Relaxed structures: Fd-3m PrPt2(110) on Fm-3m Au(111)

3 cells of PrPt2(110) on 17 of Au(111), with [001] along [2-31]; the film is strained by +0.3% and −3.1% in the plane and +1.7% along its normal. The learned potential PET-MAD placed the film on the substrate, for up to three pairs of terminations. DFT then relaxed up to 6 Å on each side of the interface, with the rest of the substrate held and the rest of the film rigid, and the same atoms of each slab alone.

The interface (85 Au, 30 Pr and 60 Pt atoms), relaxed in r2SCAN+rVV10:
175
Lattice="-1.4537 7.5535 0 -15.9904 -2.5178 0 0 0 38.4" pbc="T T F"
Au -15.989 -0.842 6.972
Au -13.082 -0.842 6.972
Au -10.174 -0.842 6.972
Au -7.267 -0.842 6.972
Au -14.535 1.676 6.972
Au -11.628 1.676 6.972
Au -8.721 1.676 6.972
Au -5.813 1.676 6.972
Au -2.906 1.676 6.972
Au -15.989 4.194 6.972
Au -13.082 4.194 6.972
Au -10.174 4.194 6.972
Au -7.267 4.194 6.972
Au -4.359 4.194 6.972
Au -1.452 4.194 6.972
Au -5.813 6.712 6.972
Au -2.906 6.712 6.972
Au -14.537 -0.004 9.4
Au -11.629 -0.004 9.4
Au -8.722 -0.004 9.4
Au -5.814 -0.004 9.4
Au -2.907 -0.004 9.4
Au -15.99 2.514 9.4
Au -13.083 2.514 9.4
Au -10.176 2.514 9.4
Au -7.268 2.514 9.4
Au -4.361 2.514 9.4
Au -1.454 2.514 9.4
Au -14.537 5.032 9.4
Au -11.629 5.032 9.4
Au -8.722 5.032 9.4
Au -5.814 5.032 9.4
Au -2.907 5.032 9.4
Au -1.453 7.55 9.4
Au -14.537 -1.679 11.771
Au -11.629 -1.679 11.771
Au -15.99 0.839 11.771
Au -13.083 0.839 11.771
Au -10.176 0.839 11.771
Au -7.268 0.839 11.771
Au -4.361 0.839 11.771
Au -1.454 0.839 11.771
Au -14.537 3.357 11.771
Au -11.629 3.357 11.771
Au -8.722 3.357 11.771
Au -5.815 3.357 11.771
Au -2.907 3.357 11.771
Au -10.176 5.875 11.771
Au -7.268 5.875 11.771
Au -4.361 5.875 11.771
Au -1.454 5.875 11.771
Au -10.238 -0.885 14.11
Au -7.322 -0.865 14.078
Au -16.004 -0.782 14.147
Au -11.564 1.625 14.068
Au -8.661 1.683 14.105
Au -5.774 1.729 14.112
Au -15.953 4.181 14.122
Au -13.108 4.221 14.129
Au -10.183 4.178 14.119
Au -1.431 4.181 14.139
Au -5.803 6.703 14.137
Au -2.938 6.747 14.051
Au -13.153 -0.867 14.222
Au -14.537 1.667 14.155
Au -2.9 1.709 14.21
Au -7.258 4.236 14.178
Au -4.407 4.181 14.169
Au -5.963 0.029 16.302
Au -0.04 -0.005 16.308
Au -12.865 2.469 16.303
Au -2.9 5.12 16.312
Au -8.86 0.003 16.44
Au -9.996 2.572 16.473
Au -7.083 2.584 16.545
Au -11.748 -0.071 16.556
Au -2.925 -0.028 16.591
Au -15.989 2.619 16.62
Au -11.629 4.94 16.574
Au -8.708 5.162 16.567
Au -14.572 0.141 16.743
Au -4.284 2.481 16.769
Au -1.423 2.559 16.866
Au -14.551 5.033 17.023
Au -5.79 5.079 17.063
Pt -4.846 -0.028 18.644
Pt -13.971 2.681 18.633
Pt -8.487 3.44 18.649
Pt -15.63 -1.56 18.695
Pt -10.291 -0.844 18.654
Pt -3.122 4.136 18.708
Pr -7.805 0.39 19.29
Pr -10.994 2.221 19.331
Pr -13.142 -0.353 19.574
Pr -16.273 1.307 19.579
Pr -2.493 1.272 19.56
Pr -5.635 2.946 19.615
Pt -2.12 6.332 20.047
Pt -15.465 4.316 20.14
Pt -12.787 4.659 20.069
Pt -10.119 5.076 20.109
Pt -7.449 5.503 20.055
Pt -4.774 5.843 20.108
Pt -10.375 -0.709 21.328
Pt -5.034 0.11 21.323
Pt -13.746 2.486 21.313
Pt -8.404 3.318 21.326
Pt -15.745 -1.567 21.367
Pt -3.051 4.179 21.375
Pr -11.256 3.839 22.622
Pr -8.986 6.33 22.608
Pt -14.727 0.464 22.735
Pt -12.061 0.882 22.728
Pt -9.392 1.306 22.741
Pt -6.72 1.73 22.729
Pt -4.056 2.142 22.737
Pr -16.587 3.045 22.666
Pr -5.959 4.715 22.677
Pr -14.284 5.458 22.677
Pr -3.65 7.114 22.657
Pt -1.398 2.566 22.771
Pt -15.691 -1.633 24.084
Pt -10.361 -0.793 24.084
Pt -5.031 0.046 24.084
Pt -13.755 2.565 24.084
Pt -8.425 3.404 24.084
Pt -3.094 4.243 24.084
Pr -13.216 -0.288 25.482
Pr -7.886 0.552 25.482
Pr -16.223 1.216 25.482
Pr -2.556 1.391 25.482
Pr -10.893 2.055 25.482
Pr -5.563 2.895 25.482
Pt -15.448 4.245 25.483
Pt -12.777 4.656 25.481
Pt -10.118 5.085 25.483
Pt -7.447 5.496 25.481
Pt -4.788 5.924 25.483
Pt -2.116 6.335 25.481
Pt -15.696 -1.612 26.886
Pt -10.366 -0.773 26.886
Pt -5.036 0.066 26.886
Pt -13.746 2.541 26.883
Pt -8.416 3.38 26.883
Pt -3.086 4.22 26.883
Pr -16.603 2.991 28.226
Pr -11.273 3.83 28.226
Pr -5.943 4.669 28.226
Pr -14.278 5.496 28.227
Pr -8.948 6.335 28.227
Pr -3.618 7.175 28.227
Pt -14.712 0.459 28.333
Pt -9.381 1.298 28.333
Pt -4.051 2.137 28.333
Pt -12.051 0.895 28.365
Pt -6.721 1.734 28.365
Pt -1.391 2.573 28.365
Pt -13.702 2.264 30.049
Pt -8.372 3.104 30.049
Pt -3.042 3.943 30.049
Pt -15.752 -1.315 30.065
Pt -10.422 -0.476 30.065
Pt -5.092 0.363 30.065
Pt -15.443 4.256 30.689
Pt -12.773 4.66 30.735
Pt -10.113 5.096 30.689
Pt -7.443 5.499 30.735
Pt -4.782 5.935 30.689
Pt -2.113 6.339 30.735
Pr -13.188 -0.486 31.287
Pr -7.857 0.353 31.287
Pr -2.527 1.192 31.287
Pr -16.265 1.45 31.3
Pr -10.935 2.289 31.3
Pr -5.605 3.128 31.3

The strained slab of Fd-3m PrPt2(110) alone (30 Pr and 60 Pt atoms), relaxed in r2SCAN+rVV10:
90
Lattice="-1.4537 7.5535 0 -15.9904 -2.5178 0 0 0 26.88" pbc="T T F"
Pr -16.376 1.663 6.917
Pr -11.046 2.502 6.923
Pr -5.715 3.342 6.924
Pt -13.812 2.598 7.391
Pt -8.479 3.438 7.392
Pt -3.145 4.277 7.391
Pt -15.851 -1.152 7.544
Pt -10.522 -0.31 7.544
Pt -5.191 0.529 7.545
Pr -13.302 -0.078 8.544
Pr -7.97 0.761 8.544
Pr -2.639 1.601 8.544
Pt -15.506 4.312 8.684
Pt -12.842 4.77 8.653
Pt -10.175 5.151 8.683
Pt -7.512 5.61 8.655
Pt -4.845 5.989 8.682
Pt -2.182 6.45 8.655
Pt -15.709 -1.652 10.126
Pt -10.379 -0.813 10.126
Pt -5.048 0.027 10.126
Pt -13.763 2.614 10.053
Pt -8.434 3.453 10.054
Pt -3.104 4.292 10.053
Pr -16.577 2.896 11.126
Pr -11.247 3.736 11.127
Pr -5.917 4.575 11.128
Pr -14.303 5.38 11.408
Pr -8.972 6.22 11.408
Pr -3.642 7.059 11.408
Pt -14.724 0.453 11.451
Pt -12.077 0.838 11.474
Pt -9.394 1.292 11.451
Pt -6.747 1.677 11.474
Pt -4.064 2.131 11.451
Pt -1.417 2.516 11.474
Pt -15.685 -1.641 12.799
Pt -10.355 -0.802 12.799
Pt -5.025 0.038 12.799
Pt -13.749 2.557 12.799
Pt -8.419 3.396 12.799
Pt -3.088 4.235 12.799
Pr -13.21 -0.296 14.197
Pr -7.88 0.544 14.197
Pr -16.217 1.208 14.197
Pr -2.55 1.383 14.197
Pr -10.887 2.047 14.197
Pr -5.557 2.886 14.197
Pt -15.442 4.237 14.198
Pt -12.771 4.648 14.195
Pt -10.112 5.076 14.198
Pt -7.441 5.487 14.195
Pt -4.782 5.916 14.198
Pt -2.111 6.327 14.195
Pt -15.69 -1.621 15.601
Pt -10.36 -0.781 15.601
Pt -5.03 0.058 15.601
Pt -13.74 2.533 15.598
Pt -8.41 3.372 15.598
Pt -3.08 4.211 15.598
Pr -16.597 2.982 16.941
Pr -11.267 3.822 16.941
Pr -5.937 4.661 16.941
Pr -14.272 5.488 16.942
Pr -8.942 6.327 16.942
Pr -3.612 7.167 16.942
Pt -14.706 0.451 17.048
Pt -9.375 1.29 17.048
Pt -4.045 2.129 17.048
Pt -12.045 0.887 17.079
Pt -6.715 1.726 17.079
Pt -1.385 2.565 17.079
Pt -15.746 -1.324 18.779
Pt -10.416 -0.484 18.779
Pt -5.086 0.355 18.779
Pt -13.696 2.256 18.763
Pt -8.366 3.096 18.763
Pt -3.036 3.935 18.763
Pt -15.437 4.248 19.404
Pt -12.767 4.652 19.45
Pt -10.107 5.087 19.404
Pt -7.437 5.491 19.45
Pt -4.776 5.927 19.404
Pt -2.107 6.33 19.45
Pr -13.182 -0.494 20.002
Pr -7.851 0.345 20.002
Pr -2.521 1.184 20.002
Pr -16.26 1.441 20.015
Pr -10.929 2.281 20.015
Pr -5.599 3.12 20.015

The interface (85 Au, 30 Pr and 60 Pt atoms), relaxed in r2SCAN+rVV10:
175
Lattice="-1.4537 7.5535 0 -15.9904 -2.5178 0 0 0 38.4" pbc="T T F"
Au -15.989 -0.842 6.717
Au -13.082 -0.842 6.717
Au -10.174 -0.842 6.717
Au -7.267 -0.842 6.717
Au -14.535 1.676 6.717
Au -11.628 1.676 6.717
Au -8.721 1.676 6.717
Au -5.813 1.676 6.717
Au -2.906 1.676 6.717
Au -15.989 4.194 6.717
Au -13.082 4.194 6.717
Au -10.174 4.194 6.717
Au -7.267 4.194 6.717
Au -4.359 4.194 6.717
Au -1.452 4.194 6.717
Au -5.813 6.712 6.717
Au -2.906 6.712 6.717
Au -14.537 -0.004 9.145
Au -11.629 -0.004 9.145
Au -8.722 -0.004 9.145
Au -5.814 -0.004 9.145
Au -2.907 -0.004 9.145
Au -15.99 2.514 9.145
Au -13.083 2.514 9.145
Au -10.176 2.514 9.145
Au -7.268 2.514 9.145
Au -4.361 2.514 9.145
Au -1.454 2.514 9.145
Au -14.537 5.032 9.145
Au -11.629 5.032 9.145
Au -8.722 5.032 9.145
Au -5.814 5.032 9.145
Au -2.907 5.032 9.145
Au -1.453 7.55 9.145
Au -14.537 -1.679 11.516
Au -11.629 -1.679 11.516
Au -15.99 0.839 11.516
Au -13.083 0.839 11.516
Au -10.176 0.839 11.516
Au -7.268 0.839 11.516
Au -4.361 0.839 11.516
Au -1.454 0.839 11.516
Au -14.537 3.357 11.516
Au -11.629 3.357 11.516
Au -8.722 3.357 11.516
Au -5.815 3.357 11.516
Au -2.907 3.357 11.516
Au -10.176 5.875 11.516
Au -7.268 5.875 11.516
Au -4.361 5.875 11.516
Au -1.454 5.875 11.516
Au -14.558 1.577 13.804
Au -11.61 1.711 13.848
Au -4.4 4.128 13.78
Au -1.454 4.121 13.824
Au -5.75 6.745 13.755
Au -13.107 -0.863 13.941
Au -10.164 -0.798 13.853
Au -7.319 -0.767 13.853
Au -5.861 1.746 13.873
Au -15.946 4.18 13.881
Au -13.056 4.195 13.9
Au -7.353 4.194 13.868
Au -2.867 6.752 13.884
Au -8.759 1.688 14.002
Au -2.926 1.675 14.034
Au -10.191 4.203 13.953
Au -15.986 -0.864 14.052
Au -5.607 0.075 16.038
Au -3.049 4.853 15.997
Au -5.789 5.103 16.021
Au -13.267 2.207 16.116
Au -15.976 2.345 16.128
Au -11.568 0.12 16.189
Au -8.695 5.323 16.227
Au -17.306 4.943 16.314
Au -14.312 5.012 16.324
Au -11.447 5.386 16.285
Au -7.343 2.186 16.425
Au -2.766 -0.004 16.5
Au -10.175 2.68 16.482
Au -1.375 2.464 16.563
Au -4.343 2.442 16.839
Au -14.441 -0.571 17.655
Au -9.055 0.175 17.675
Pt -12.407 3.637 18.142
Pt -7.123 4.355 18.171
Pt -1.692 5.319 18.171
Pr -6.103 -0.157 18.892
Pr -4.574 5.485 18.949
Pr -11.57 -1.074 18.98
Pr -15.249 3.92 19.048
Pr -0.975 0.585 19.087
Pr -9.897 4.781 19.089
Pt -2.783 3.025 19.247
Pt -13.433 1.382 19.323
Pt -16.094 0.938 19.406
Pt -10.748 1.837 19.387
Pt -8.068 2.135 19.375
Pt -5.414 2.654 19.48
Pt -14.372 -0.838 20.577
Pt -9.065 -0.032 20.578
Pt -3.704 0.828 20.569
Pt -12.49 3.411 20.792
Pt -7.216 4.227 20.815
Pt -1.85 5.059 20.794
Pr -11.95 0.541 22.004
Pr -6.62 1.356 22.021
Pr -14.977 2.097 22.024
Pr -1.296 2.241 22.037
Pr -9.658 2.922 22.043
Pr -4.329 3.787 22.037
Pt -16.858 4.693 22.03
Pt -6.191 6.37 22.02
Pt -14.187 5.103 22.061
Pt -11.53 5.536 22.073
Pt -8.859 5.947 22.083
Pt -3.527 6.788 22.057
Pt -14.442 -0.752 23.411
Pt -9.111 0.104 23.411
Pt -3.776 0.923 23.427
Pt -12.503 3.456 23.485
Pt -7.163 4.313 23.494
Pt -1.836 5.145 23.485
Pr -11.568 -1.259 24.827
Pr -6.238 -0.42 24.827
Pr -0.908 0.42 24.827
Pt -16.124 0.931 24.829
Pt -13.452 1.342 24.826
Pt -10.793 1.77 24.829
Pt -8.122 2.181 24.826
Pt -5.463 2.61 24.829
Pt -2.792 3.021 24.826
Pr -15.345 3.952 24.828
Pr -10.015 4.791 24.828
Pr -4.685 5.63 24.828
Pt -12.496 3.484 26.175
Pt -7.166 4.323 26.175
Pt -1.836 5.162 26.175
Pt -14.433 -0.75 26.259
Pt -9.103 0.089 26.259
Pt -3.773 0.928 26.259
Pr -14.977 2.086 27.578
Pr -9.646 2.925 27.578
Pr -4.316 3.765 27.578
Pr -11.96 0.428 27.684
Pr -6.63 1.268 27.684
Pr -1.3 2.107 27.684
Pt -16.88 4.718 27.672
Pt -14.22 5.086 27.667
Pt -11.55 5.557 27.672
Pt -8.89 5.925 27.667
Pt -6.22 6.396 27.672
Pt -3.559 6.765 27.667
Pt -12.496 3.396 28.904
Pt -7.166 4.235 28.904
Pt -1.836 5.074 28.904
Pt -14.357 -1.097 29.443
Pt -9.026 -0.258 29.443
Pt -3.696 0.581 29.443
Pt -16.08 0.886 30.148
Pt -10.75 1.725 30.148
Pt -5.419 2.564 30.148
Pt -13.443 1.273 30.243
Pt -8.113 2.112 30.243
Pt -2.782 2.952 30.243
Pr -15.333 3.773 30.684
Pr -10.003 4.612 30.684
Pr -4.673 5.451 30.684
Pr -11.624 -0.943 30.965
Pr -6.294 -0.104 30.965
Pr -0.964 0.736 30.965
Pt -12.605 3.791 31.527
Pt -7.275 4.63 31.527
Pt -1.945 5.469 31.527

The strained slab of Fd-3m PrPt2(110) alone (30 Pr and 60 Pt atoms), relaxed in r2SCAN+rVV10:
90
Lattice="-1.4537 7.5535 0 -15.9904 -2.5178 0 0 0 26.88" pbc="T T F"
Pt -12.512 3.673 6.776
Pt -7.187 4.518 6.774
Pt -1.856 5.347 6.777
Pr -6.218 -0.307 7.636
Pr -11.542 -1.162 7.669
Pr -0.886 0.507 7.687
Pr -15.272 3.725 7.769
Pr -9.941 4.571 7.78
Pr -4.619 5.408 7.777
Pt -13.446 1.267 8.067
Pt -8.117 2.11 8.062
Pt -2.786 2.942 8.071
Pt -16.088 0.833 8.172
Pt -10.757 1.675 8.171
Pt -5.43 2.519 8.166
Pt -14.308 -1.056 8.957
Pt -8.975 -0.213 8.959
Pt -3.666 0.623 8.961
Pt -12.496 3.362 9.397
Pt -7.167 4.203 9.396
Pt -1.835 5.04 9.397
Pt -16.866 4.684 10.619
Pt -11.537 5.524 10.617
Pt -6.205 6.357 10.625
Pr -11.959 0.476 10.684
Pr -6.628 1.31 10.676
Pr -14.974 2.039 10.735
Pr -1.301 2.158 10.688
Pr -9.643 2.876 10.737
Pr -4.315 3.718 10.736
Pt -14.204 5.05 10.671
Pt -8.873 5.887 10.674
Pt -3.544 6.732 10.666
Pt -14.446 -0.774 12.028
Pt -9.115 0.065 12.028
Pt -3.785 0.904 12.028
Pt -12.48 3.446 12.092
Pt -7.151 4.281 12.092
Pt -1.822 5.125 12.091
Pt -13.449 1.316 13.449
Pt -8.119 2.155 13.449
Pt -2.789 2.994 13.449
Pr -11.565 -1.286 13.45
Pr -6.235 -0.446 13.45
Pr -0.905 0.393 13.45
Pt -16.121 0.904 13.451
Pt -10.791 1.744 13.451
Pt -5.46 2.583 13.451
Pr -15.342 3.925 13.45
Pr -10.012 4.764 13.45
Pr -4.682 5.604 13.45
Pt -12.493 3.457 14.798
Pt -7.163 4.296 14.798
Pt -1.833 5.136 14.798
Pt -14.43 -0.777 14.882
Pt -9.1 0.062 14.882
Pt -3.77 0.902 14.882
Pr -14.974 2.059 16.2
Pr -9.643 2.899 16.2
Pr -4.313 3.738 16.2
Pr -11.957 0.402 16.306
Pr -6.627 1.241 16.306
Pr -1.297 2.08 16.306
Pt -16.877 4.691 16.294
Pt -14.217 5.059 16.29
Pt -11.547 5.53 16.294
Pt -8.887 5.899 16.29
Pt -6.217 6.37 16.294
Pt -3.557 6.738 16.29
Pt -12.493 3.369 17.526
Pt -7.163 4.209 17.526
Pt -1.833 5.048 17.526
Pt -14.354 -1.124 18.066
Pt -9.024 -0.285 18.066
Pt -3.693 0.555 18.066
Pt -16.077 0.859 18.771
Pt -10.747 1.699 18.771
Pt -5.417 2.538 18.771
Pt -13.44 1.246 18.866
Pt -8.11 2.086 18.866
Pt -2.779 2.925 18.866
Pr -15.331 3.746 19.306
Pr -10 4.586 19.306
Pr -4.67 5.425 19.306
Pr -11.621 -0.97 19.588
Pr -6.291 -0.13 19.588
Pr -0.961 0.709 19.588
Pt -12.602 3.764 20.15
Pt -7.272 4.603 20.15
Pt -1.942 5.443 20.15

The interface (85 Au, 30 Pr and 60 Pt atoms), relaxed in r2SCAN+rVV10:
175
Lattice="-1.4537 7.5535 0 -15.9904 -2.5178 0 0 0 38.4" pbc="T T F"
Au -15.989 -0.842 6.891
Au -13.082 -0.842 6.891
Au -10.174 -0.842 6.891
Au -7.267 -0.842 6.891
Au -14.535 1.676 6.891
Au -11.628 1.676 6.891
Au -8.721 1.676 6.891
Au -5.813 1.676 6.891
Au -2.906 1.676 6.891
Au -15.989 4.194 6.891
Au -13.082 4.194 6.891
Au -10.174 4.194 6.891
Au -7.267 4.194 6.891
Au -4.359 4.194 6.891
Au -1.452 4.194 6.891
Au -5.813 6.712 6.891
Au -2.906 6.712 6.891
Au -14.537 -0.004 9.318
Au -11.629 -0.004 9.318
Au -8.722 -0.004 9.318
Au -5.814 -0.004 9.318
Au -2.907 -0.004 9.318
Au -15.99 2.514 9.318
Au -13.083 2.514 9.318
Au -10.176 2.514 9.318
Au -7.268 2.514 9.318
Au -4.361 2.514 9.318
Au -1.454 2.514 9.318
Au -14.537 5.032 9.318
Au -11.629 5.032 9.318
Au -8.722 5.032 9.318
Au -5.814 5.032 9.318
Au -2.907 5.032 9.318
Au -1.453 7.55 9.318
Au -14.537 -1.679 11.69
Au -11.629 -1.679 11.69
Au -15.99 0.839 11.69
Au -13.083 0.839 11.69
Au -10.176 0.839 11.69
Au -7.268 0.839 11.69
Au -4.361 0.839 11.69
Au -1.454 0.839 11.69
Au -14.537 3.357 11.69
Au -11.629 3.357 11.69
Au -8.722 3.357 11.69
Au -5.815 3.357 11.69
Au -2.907 3.357 11.69
Au -10.176 5.875 11.69
Au -7.268 5.875 11.69
Au -4.361 5.875 11.69
Au -1.454 5.875 11.69
Au -13.096 -0.68 14.04
Au -5.798 1.602 14.021
Au -14.63 1.719 14.02
Au -7.269 4.104 13.953
Au -4.348 4.081 13.996
Au -10.222 4.159 13.974
Au -1.471 4.157 14.047
Au -15.99 4.328 14.043
Au -13.113 4.285 13.994
Au -2.874 6.784 14.037
Au -7.271 -0.863 14.142
Au -10.193 -0.789 14.091
Au -2.897 1.635 14.084
Au -11.605 1.739 14.1
Au -5.811 6.659 14.068
Au -15.957 -0.822 14.159
Au -8.719 1.701 14.404
Au -8.755 4.589 16.23
Au -5.826 4.775 16.243
Au -3.032 5.13 16.215
Au -13.482 2.737 16.334
Au -3.887 0.477 16.444
Au -16.212 2.833 16.363
Au -14.317 5.499 16.393
Au -8.854 -0.386 16.529
Au -11.65 0.489 16.549
Au -1.454 2.166 16.463
Au -11.597 4.684 16.484
Au -14.64 0.179 16.63
Au -6.696 1.518 16.567
Au -9.451 2.271 17.499
Au -4.1 3.054 17.614
Au -1.98 7.248 17.551
Au -7.451 6.471 17.668
Pr -4.55 6.057 18.836
Pr -12.228 2.52 18.941
Pr -6.939 3.513 18.882
Pr -1.452 4.24 18.857
Pr -15.19 4.339 18.936
Pt -10.369 0.09 19.023
Pr -10.018 5.189 19.01
Pt -15.651 -0.714 19.061
Pt -13.02 -0.346 19.09
Pt -5.03 0.988 19.143
Pt -2.334 1.387 19.102
Pt -7.706 0.549 19.178
Pt -14.734 1.394 20.394
Pt -9.444 2.249 20.39
Pt -4.056 3.091 20.442
Pt -12.717 5.578 20.415
Pt -2.067 7.266 20.431
Pt -7.423 6.421 20.471
Pt -13.742 3.49 21.741
Pr -14.176 -1.467 21.797
Pr -8.831 -0.611 21.837
Pr -3.506 0.204 21.784
Pr -11.86 0.868 21.808
Pr -6.521 1.752 21.801
Pr -1.206 2.572 21.796
Pt -16.397 3.062 21.779
Pt -11.089 3.901 21.816
Pt -8.417 4.312 21.777
Pt -5.742 4.75 21.783
Pt -3.072 5.18 21.762
Pt -14.7 1.426 23.208
Pt -9.383 2.244 23.188
Pt -4.04 3.108 23.205
Pt -12.781 5.548 23.215
Pt -7.443 6.383 23.215
Pt -2.107 7.235 23.202
Pt -15.669 -0.714 24.555
Pt -13.01 -0.286 24.557
Pt -10.339 0.126 24.555
Pt -7.68 0.554 24.557
Pt -5.009 0.965 24.555
Pt -2.35 1.393 24.557
Pr -12.232 2.735 24.556
Pr -6.902 3.574 24.556
Pr -15.239 4.239 24.556
Pr -1.572 4.414 24.556
Pr -9.909 5.078 24.556
Pr -4.578 5.917 24.556
Pt -14.709 1.391 25.952
Pt -9.379 2.23 25.952
Pt -4.048 3.07 25.952
Pt -12.769 5.586 25.952
Pt -7.439 6.426 25.952
Pt -2.108 7.265 25.952
Pt -16.403 3.07 27.326
Pt -13.734 3.488 27.319
Pt -11.073 3.909 27.326
Pt -8.404 4.327 27.319
Pt -5.743 4.749 27.326
Pt -3.074 5.166 27.319
Pr -14.158 -1.547 27.44
Pr -8.828 -0.708 27.44
Pr -3.498 0.131 27.44
Pr -11.871 0.964 27.435
Pr -6.541 1.804 27.435
Pr -1.211 2.643 27.435
Pt -14.715 1.425 28.685
Pt -9.385 2.264 28.685
Pt -4.054 3.104 28.685
Pt -12.764 5.546 28.699
Pt -7.434 6.385 28.699
Pt -2.104 7.224 28.699
Pt -15.677 -0.701 30.042
Pt -13.014 -0.282 30.01
Pt -10.347 0.138 30.042
Pt -7.684 0.558 30.01
Pt -5.016 0.977 30.042
Pt -2.353 1.397 30.01
Pr -12.194 2.526 30.866
Pr -6.864 3.365 30.866
Pr -1.534 4.204 30.866
Pr -15.296 4.485 30.906
Pr -9.966 5.324 30.906
Pr -4.636 6.163 30.906
Pt -14.761 1.587 31.321
Pt -9.431 2.427 31.321
Pt -4.1 3.266 31.321
Pt -12.726 5.424 31.337
Pt -7.396 6.264 31.337
Pt -2.065 7.103 31.337

The strained slab of Fd-3m PrPt2(110) alone (30 Pr and 60 Pt atoms), relaxed in r2SCAN+rVV10:
90
Lattice="-1.4537 7.5535 0 -15.9904 -2.5178 0 0 0 25.6" pbc="T T F"
Pr -12.215 2.597 6.722
Pr -6.884 3.436 6.722
Pr -1.554 4.275 6.722
Pr -15.285 4.438 6.717
Pr -9.955 5.278 6.717
Pr -4.625 6.117 6.717
Pt -15.687 -0.682 7.092
Pt -10.356 0.158 7.092
Pt -5.026 0.997 7.092
Pt -13.022 -0.259 7.156
Pt -7.692 0.58 7.156
Pt -2.362 1.419 7.156
Pt -14.772 1.639 7.922
Pt -9.441 2.479 7.922
Pt -4.111 3.318 7.922
Pt -12.729 5.393 7.925
Pt -7.399 6.232 7.925
Pt -2.069 7.071 7.925
Pt -16.41 3.1 9.516
Pt -13.743 3.511 9.525
Pt -11.079 3.939 9.516
Pt -8.413 4.35 9.525
Pt -5.749 4.778 9.516
Pt -3.083 5.189 9.525
Pr -14.183 -1.466 9.626
Pr -8.852 -0.627 9.626
Pr -3.522 0.213 9.626
Pr -11.856 0.941 9.627
Pr -6.526 1.781 9.627
Pr -1.196 2.62 9.627
Pt -14.718 1.429 10.931
Pt -9.388 2.268 10.931
Pt -4.058 3.107 10.931
Pt -12.781 5.6 10.932
Pt -7.451 6.439 10.932
Pt -2.121 7.279 10.932
Pt -15.68 -0.687 12.315
Pt -13.021 -0.259 12.317
Pt -10.349 0.153 12.315
Pt -7.691 0.581 12.317
Pt -5.019 0.992 12.315
Pt -2.361 1.42 12.317
Pr -12.243 2.762 12.316
Pr -6.912 3.601 12.316
Pr -15.249 4.266 12.316
Pr -1.582 4.441 12.316
Pr -9.919 5.105 12.316
Pr -4.589 5.944 12.316
Pt -14.719 1.418 13.712
Pt -9.389 2.257 13.712
Pt -4.059 3.096 13.712
Pt -12.779 5.613 13.713
Pt -7.449 6.452 13.713
Pt -2.119 7.292 13.713
Pt -16.414 3.097 15.086
Pt -13.745 3.515 15.079
Pt -11.084 3.936 15.086
Pt -8.415 4.354 15.079
Pt -5.754 4.776 15.086
Pt -3.085 5.193 15.079
Pr -14.168 -1.52 15.2
Pr -8.838 -0.681 15.2
Pr -3.508 0.158 15.2
Pr -11.881 0.991 15.195
Pr -6.551 1.83 15.195
Pr -1.221 2.67 15.195
Pt -14.725 1.452 16.445
Pt -9.395 2.291 16.445
Pt -4.065 3.131 16.445
Pt -12.774 5.573 16.459
Pt -7.444 6.412 16.459
Pt -2.114 7.251 16.459
Pt -15.687 -0.675 17.802
Pt -13.024 -0.255 17.77
Pt -10.357 0.165 17.802
Pt -7.694 0.585 17.77
Pt -5.027 1.004 17.802
Pt -2.364 1.424 17.77
Pr -12.204 2.553 18.626
Pr -6.874 3.392 18.626
Pr -1.544 4.231 18.626
Pr -15.307 4.511 18.666
Pr -9.977 5.351 18.666
Pr -4.647 6.19 18.666
Pt -14.771 1.614 19.081
Pt -9.441 2.454 19.081
Pt -4.111 3.293 19.081
Pt -12.736 5.451 19.098
Pt -7.406 6.29 19.098
Pt -2.076 7.13 19.098
